Relaxed structures from a DFT study of EtSH adsorbed on bare Si(100), with buckled dimers (p(2×2))

They can include metastable forms and reference structures, such as a clean host or a free molecule. Learned potentials proposed many of the starting structures, and made any amorphous part.

A slab (C2H22SSi56), relaxed in r2SCAN+rVV10 with the first 32 atoms held:
81
Lattice="10.8715 0 0 0 10.8715 0 0 0 30" pbc="T T F"
H 0.814 0.797 5.007
H 6.227 0.815 5
H 1.92 1.904 5.007
H 7.338 1.927 5
H 3.515 3.532 5.007
H 8.969 3.509 5
H 4.622 4.638 5.007
H 10.08 4.62 5
H 6.25 6.233 5.007
H 0.791 6.251 5
H 7.356 7.339 5.007
H 1.903 7.362 5
H 3.533 8.945 5
H 8.951 8.968 5.007
H 4.644 10.056 5
H 10.057 10.074 5.007
Si 0 0 5.929
Si 5.436 0 5.929
Si 2.718 2.718 5.929
Si 8.154 2.718 5.929
Si 0 5.436 5.929
Si 5.436 5.436 5.929
Si 2.718 8.154 5.929
Si 8.154 8.154 5.929
Si 4.077 1.359 7.287
Si 9.513 1.359 7.287
Si 1.359 4.077 7.287
Si 6.795 4.077 7.287
Si 4.077 6.795 7.287
Si 9.513 6.795 7.287
Si 1.359 9.513 7.287
Si 6.795 9.513 7.287
Si 8.145 0.012 8.644
Si 5.485 2.673 8.64
Si 10.827 2.765 8.64
Si 2.709 5.446 8.646
Si 8.159 5.43 8.646
Si 0.045 8.114 8.646
Si 5.391 8.195 8.643
Si 2.729 10.851 8.641
Si 1.339 1.374 9.888
Si 4.107 4.057 9.899
Si 6.762 6.81 9.915
Si 9.533 9.498 9.909
Si 6.819 1.339 10.098
Si 9.493 4.105 10.092
Si 1.381 6.78 10.1
Si 4.051 9.521 10.1
Si 10.866 0.019 11.234
Si 2.721 2.704 11.195
Si 5.419 5.444 11.248
Si 8.146 8.161 11.226
Si 8.151 2.737 11.499
Si 0.004 5.439 11.5
Si 2.72 8.143 11.526
Si 5.427 10.87 11.49
Si 4.093 1.517 12.74
Si 1.41 3.927 12.689
Si 9.662 1.4 12.767
Si 6.635 4.069 12.763
Si 4.211 6.758 12.79
Si 9.501 6.947 12.752
Si 6.775 9.367 12.752
Si 1.212 9.528 12.757
Si 2.043 0.713 13.471
Si 7.441 6.127 13.484
Si 8.816 10.223 13.473
Si 3.34 4.78 13.754
Si 0.484 2.311 14.181
Si 5.022 3.12 14.24
Si 5.881 7.704 14.206
Si 10.376 8.655 14.171
H 0.598 5.752 14.914
H 1.477 7.064 15.707
C 1.115 6.043 15.831
H 1.977 3.816 15.888
S 2.627 5.023 15.937
H 10.244 6.537 16.951
C 0.239 5.882 17.056
H 10.756 4.855 17.151
H 0.769 6.159 17.968

A slab (C2H22SSi56), relaxed in r2SCAN+rVV10 with the first 32 atoms held:
81
Lattice="10.8715 0 0 0 10.8715 0 0 0 30" pbc="T T F"
H 0.814 0.797 5.007
H 6.227 0.815 5
H 1.92 1.904 5.007
H 7.338 1.927 5
H 3.515 3.532 5.007
H 8.969 3.509 5
H 4.622 4.638 5.007
H 10.08 4.62 5
H 6.25 6.233 5.007
H 0.791 6.251 5
H 7.356 7.339 5.007
H 1.903 7.362 5
H 3.533 8.945 5
H 8.951 8.968 5.007
H 4.644 10.056 5
H 10.057 10.074 5.007
Si 0 0 5.929
Si 5.436 0 5.929
Si 2.718 2.718 5.929
Si 8.154 2.718 5.929
Si 0 5.436 5.929
Si 5.436 5.436 5.929
Si 2.718 8.154 5.929
Si 8.154 8.154 5.929
Si 4.077 1.359 7.287
Si 9.513 1.359 7.287
Si 1.359 4.077 7.287
Si 6.795 4.077 7.287
Si 4.077 6.795 7.287
Si 9.513 6.795 7.287
Si 1.359 9.513 7.287
Si 6.795 9.513 7.287
Si 8.147 0.008 8.645
Si 5.48 2.673 8.639
Si 10.823 2.763 8.641
Si 8.162 5.424 8.643
Si 2.708 5.454 8.642
Si 0.047 8.113 8.642
Si 5.39 8.194 8.647
Si 2.727 10.861 8.647
Si 1.33 1.379 9.902
Si 4.095 4.058 9.893
Si 6.771 6.807 9.909
Si 9.544 9.497 9.909
Si 6.812 1.334 10.092
Si 9.488 4.098 10.097
Si 1.386 6.788 10.098
Si 4.054 9.529 10.102
Si 2.718 2.724 11.204
Si 5.439 5.415 11.238
Si 8.162 8.147 11.219
Si 0.012 10.864 11.246
Si 5.43 0.001 11.502
Si 8.154 2.703 11.499
Si 0.01 5.441 11.486
Si 2.715 8.166 11.529
Si 4.025 1.501 12.71
Si 1.35 3.929 12.735
Si 9.531 6.941 12.745
Si 6.815 9.371 12.739
Si 9.676 1.377 12.762
Si 6.641 4.034 12.771
Si 4.227 6.786 12.763
Si 1.214 9.547 12.787
Si 3.398 4.73 13.48
Si 7.493 6.085 13.468
Si 8.871 10.191 13.479
Si 2.087 0.647 13.763
Si 0.418 2.329 14.232
Si 4.952 3.125 14.191
Si 5.946 7.665 14.155
Si 10.419 8.602 14.206
H 4.516 9.919 15.209
H 2.519 8.398 15.522
H 3.572 1.471 15.873
S 2.694 0.422 15.985
C 3.919 9.94 16.123
C 3.179 8.638 16.358
H 3.906 7.831 16.456
H 4.566 10.204 16.96
H 2.575 8.682 17.266

A slab (C2H22SSi56), relaxed in r2SCAN+rVV10 with the first 32 atoms held:
81
Lattice="10.8715 0 0 0 10.8715 0 0 0 30" pbc="T T F"
H 0.814 0.797 5.007
H 6.227 0.815 5
H 1.92 1.904 5.007
H 7.338 1.927 5
H 3.515 3.532 5.007
H 8.969 3.509 5
H 4.622 4.638 5.007
H 10.08 4.62 5
H 6.25 6.233 5.007
H 0.791 6.251 5
H 7.356 7.339 5.007
H 1.903 7.362 5
H 3.533 8.945 5
H 8.951 8.968 5.007
H 4.644 10.056 5
H 10.057 10.074 5.007
Si 0 0 5.929
Si 5.436 0 5.929
Si 2.718 2.718 5.929
Si 8.154 2.718 5.929
Si 0 5.436 5.929
Si 5.436 5.436 5.929
Si 2.718 8.154 5.929
Si 8.154 8.154 5.929
Si 4.077 1.359 7.287
Si 9.513 1.359 7.287
Si 1.359 4.077 7.287
Si 6.795 4.077 7.287
Si 4.077 6.795 7.287
Si 9.513 6.795 7.287
Si 1.359 9.513 7.287
Si 6.795 9.513 7.287
Si 8.142 0.009 8.646
Si 5.482 2.667 8.638
Si 10.831 2.762 8.646
Si 2.707 5.446 8.645
Si 8.177 5.423 8.64
Si 0.038 8.11 8.644
Si 5.391 8.2 8.641
Si 2.725 10.867 8.646
Si 1.342 1.387 9.916
Si 4.096 4.044 9.894
Si 6.786 6.815 9.886
Si 9.526 9.489 9.912
Si 6.815 1.336 10.099
Si 9.501 4.098 10.103
Si 1.371 6.775 10.096
Si 4.056 9.541 10.095
Si 10.868 0 11.229
Si 2.708 2.736 11.245
Si 5.456 5.426 11.182
Si 8.134 8.157 11.242
Si 5.423 0.014 11.512
Si 8.153 2.721 11.498
Si 0.006 5.436 11.52
Si 2.713 8.158 11.488
Si 6.635 4.067 12.743
Si 4.228 6.747 12.652
Si 9.653 1.36 12.756
Si 4.082 1.536 12.772
Si 1.396 3.952 12.775
Si 9.505 6.944 12.766
Si 6.767 9.371 12.779
Si 1.214 9.519 12.757
Si 2.026 0.714 13.482
Si 7.447 6.115 13.475
Si 8.837 10.178 13.503
Si 3.352 4.849 13.756
Si 0.448 2.277 14.186
Si 5.831 7.667 14.161
Si 10.418 8.611 14.205
Si 5.023 3.162 14.252
H 3.989 6.779 15.598
S 2.882 5.944 15.735
H 2.572 3.08 16.474
H 4.522 4.6 16.841
C 3.515 4.919 17.113
C 2.596 3.739 17.345
H 1.575 4.055 17.561
H 3.556 5.589 17.973
H 2.964 3.159 18.193

A slab (C2H22SSi56), relaxed in r2SCAN+rVV10 with the first 32 atoms held:
81
Lattice="10.8715 0 0 0 10.8715 0 0 0 30" pbc="T T F"
H 0.814 0.797 5.007
H 6.227 0.815 5
H 1.92 1.904 5.007
H 7.338 1.927 5
H 3.515 3.532 5.007
H 8.969 3.509 5
H 4.622 4.638 5.007
H 10.08 4.62 5
H 6.25 6.233 5.007
H 0.791 6.251 5
H 7.356 7.339 5.007
H 1.903 7.362 5
H 3.533 8.945 5
H 8.951 8.968 5.007
H 4.644 10.056 5
H 10.057 10.074 5.007
Si 0 0 5.929
Si 5.436 0 5.929
Si 2.718 2.718 5.929
Si 8.154 2.718 5.929
Si 0 5.436 5.929
Si 5.436 5.436 5.929
Si 2.718 8.154 5.929
Si 8.154 8.154 5.929
Si 4.077 1.359 7.287
Si 9.513 1.359 7.287
Si 1.359 4.077 7.287
Si 6.795 4.077 7.287
Si 4.077 6.795 7.287
Si 9.513 6.795 7.287
Si 1.359 9.513 7.287
Si 6.795 9.513 7.287
Si 8.14 0.003 8.648
Si 5.477 2.684 8.648
Si 10.83 2.762 8.636
Si 2.716 5.444 8.648
Si 8.174 5.416 8.635
Si 0.034 8.113 8.647
Si 5.388 8.204 8.635
Si 2.721 10.869 8.648
Si 1.327 1.388 9.911
Si 4.087 4.047 9.934
Si 6.777 6.809 9.871
Si 9.528 9.493 9.929
Si 6.816 1.342 10.088
Si 9.502 4.092 10.092
Si 1.38 6.776 10.083
Si 4.06 9.539 10.091
Si 10.864 0.002 11.243
Si 5.45 5.462 11.219
Si 8.125 8.126 11.23
Si 2.717 2.702 11.262
Si 5.412 0.039 11.496
Si 8.186 2.689 11.492
Si 0.032 5.412 11.49
Si 2.685 8.187 11.481
Si 6.676 4.051 12.715
Si 4.139 6.778 12.708
Si 9.572 6.934 12.737
Si 6.832 9.457 12.718
Si 1.244 9.597 12.731
Si 9.701 1.388 12.804
Si 4.005 1.467 12.773
Si 1.334 3.897 12.795
Si 3.391 4.707 13.465
Si 7.618 5.998 13.515
Si 8.912 10.193 13.48
Si 5.945 7.652 13.934
Si 2.204 0.491 13.963
Si 4.991 3.171 14.127
Si 10.473 8.609 14.152
Si 0.49 2.242 14.287
H 5.598 0.327 15.352
H 5.697 7.88 15.382
S 2.764 10.316 15.754
H 3.654 1.614 16.348
C 5.348 0.26 16.414
C 3.887 0.591 16.648
H 5.578 10.12 16.752
H 5.988 0.962 16.955
H 3.625 0.492 17.703

A slab (C2H22SSi56), relaxed in r2SCAN+rVV10 with the first 32 atoms held:
81
Lattice="10.8715 0 0 0 10.8715 0 0 0 30" pbc="T T F"
H 0.814 0.797 5.007
H 6.227 0.815 5
H 1.92 1.904 5.007
H 7.338 1.927 5
H 3.515 3.532 5.007
H 8.969 3.509 5
H 4.622 4.638 5.007
H 10.08 4.62 5
H 6.25 6.233 5.007
H 0.791 6.251 5
H 7.356 7.339 5.007
H 1.903 7.362 5
H 3.533 8.945 5
H 8.951 8.968 5.007
H 4.644 10.056 5
H 10.057 10.074 5.007
Si 0 0 5.929
Si 5.436 0 5.929
Si 2.718 2.718 5.929
Si 8.154 2.718 5.929
Si 0 5.436 5.929
Si 5.436 5.436 5.929
Si 2.718 8.154 5.929
Si 8.154 8.154 5.929
Si 4.077 1.359 7.287
Si 9.513 1.359 7.287
Si 1.359 4.077 7.287
Si 6.795 4.077 7.287
Si 4.077 6.795 7.287
Si 9.513 6.795 7.287
Si 1.359 9.513 7.287
Si 6.795 9.513 7.287
Si 8.148 0.007 8.647
Si 5.479 2.675 8.638
Si 10.834 2.759 8.643
Si 8.165 5.425 8.647
Si 2.699 5.456 8.64
Si 0.046 8.109 8.643
Si 5.395 8.19 8.643
Si 2.729 10.86 8.647
Si 1.345 1.381 9.913
Si 4.092 4.064 9.884
Si 6.775 6.809 9.915
Si 9.54 9.489 9.909
Si 6.814 1.341 10.091
Si 9.504 4.102 10.093
Si 1.374 6.78 10.107
Si 4.053 9.519 10.092
Si 0 0.004 11.241
Si 2.696 2.761 11.213
Si 5.397 5.456 11.218
Si 8.153 8.156 11.239
Si 8.168 2.713 11.487
Si 0.001 5.434 11.518
Si 2.721 8.15 11.519
Si 5.44 10.857 11.483
Si 4.022 1.458 12.688
Si 6.699 4.132 12.7
Si 9.658 1.366 12.771
Si 1.403 3.961 12.761
Si 4.194 6.747 12.765
Si 9.518 6.95 12.775
Si 6.791 9.371 12.766
Si 1.204 9.502 12.776
Si 1.965 0.71 13.483
Si 7.442 6.194 13.501
Si 8.845 10.184 13.505
Si 4.896 3.265 13.941
Si 3.185 4.963 13.94
Si 0.439 2.313 14.197
Si 5.84 7.724 14.194
Si 10.417 8.608 14.226
H 2.846 5.298 15.355
S 5.642 2.649 15.845
H 3.854 1.036 15.903
C 4.15 1.858 16.562
H 3.34 2.59 16.578
H 5.271 0.615 17.932
C 4.464 1.347 17.956
H 3.579 0.867 18.379
H 4.759 2.163 18.616
